Relaxed crystal structures

ScTh4O4S5 (I4/mmm), relaxed in r2SCAN+rVV10:
{"group": "I4/mmm", "cell": {"a": 3.892, "c": 33.814}, "sites": [["Sc", "2a", 0, 0, 0], ["Th", "4e", 0, 0, 0.1903], ["Th", "4e", 0, 0, 0.392], ["O", "8g", 0, 0.5, 0.1475], ["S", "2b", 0, 0, 0.5], ["S", "4e", 0, 0, 0.0741], ["S", "4e", 0, 0, 0.2786]]}

Sc3O2S2 (R-3m), relaxed in r2SCAN+rVV10:
{"group": "R-3m", "cell": {"a": 3.541, "c": 28.44}, "sites": [["Sc", "3a", 0, 0, 0], ["Sc", "6c", 0, 0, 0.1206], ["S", "6c", 0, 0, 0.3891], ["O", "6c", 0, 0, 0.1959]]}

Th3O2S3 (I4/mmm), relaxed in r2SCAN+rVV10:
{"group": "I4/mmm", "cell": {"a": 3.917, "c": 21.45}, "sites": [["Th", "2a", 0, 0, 0], ["Th", "4e", 0, 0, 0.3146], ["O", "4d", 0, 0.5, 0.25], ["S", "2b", 0, 0, 0.5], ["S", "4e", 0, 0, 0.1332]]}

Sc4O2S3 (P63/mmc), relaxed in r2SCAN+rVV10:
{"group": "P6_3/mmc", "cell": {"a": 3.563, "c": 25.181}, "sites": [["Sc", "4f", "1/3", "2/3", 0.052], ["Sc", "4f", "1/3", "2/3", 0.1872], ["O", "4f", "1/3", "2/3", 0.9673], ["S", "4e", 0, 0, 0.1241], ["S", "2d", "1/3", "2/3", 0.75]]}

ScTh2O2S3 (I4/mmm), relaxed in r2SCAN+rVV10:
{"group": "I4/mmm", "cell": {"a": 3.838, "c": 20.246}, "sites": [["Sc", "2a", 0, 0, 0], ["Th", "4e", 0, 0, 0.3201], ["O", "4d", 0, 0.5, 0.25], ["S", "2b", 0, 0, 0.5], ["S", "4e", 0, 0, 0.1247]]}

Sc3S4 (Cmmm), relaxed in r2SCAN+rVV10:
{"group": "Cmmm", "cell": {"a": 7.373, "b": 10.2, "c": 3.667}, "sites": [["Sc", "2a", 0, 0, 0], ["Sc", "4f", 0.25, 0.25, 0.5], ["S", "4h", 0.244, 0, 0.5], ["S", "4i", 0, 0.2536, 0]]}

Sc3S4 (Cmmm), relaxed in PBEsol:
{"group": "Cmmm", "cell": {"a": 7.303, "b": 10.12, "c": 3.628}, "sites": [["Sc", "2a", 0, 0, 0], ["Sc", "4f", 0.25, 0.25, 0.5], ["S", "4h", 0.2459, 0, 0.5], ["S", "4i", 0, 0.2545, 0]]}

Sc3S4 (I4/mmm), relaxed in r2SCAN+rVV10:
{"group": "I4/mmm", "cell": {"a": 5.166, "c": 10.232}, "sites": [["Sc", "2b", 0, 0, 0.5], ["Sc", "4d", 0, 0.5, 0.25], ["S", "4c", 0, 0.5, 0], ["S", "4e", 0, 0, 0.2502]]}

Sc3S4 (C2/m), relaxed in r2SCAN+rVV10:
{"group": "C2/m", "cell": {"a": 12.138, "b": 3.67, "c": 6.37, "beta": 101.21}, "sites": [["Sc", "2a", 0, 0, 0], ["Sc", "4i", 0.2457, 0, 0.7421], ["S", "4i", 0.1288, 0, 0.3669], ["S", "4i", 0.3755, 0, 0.1226]]}
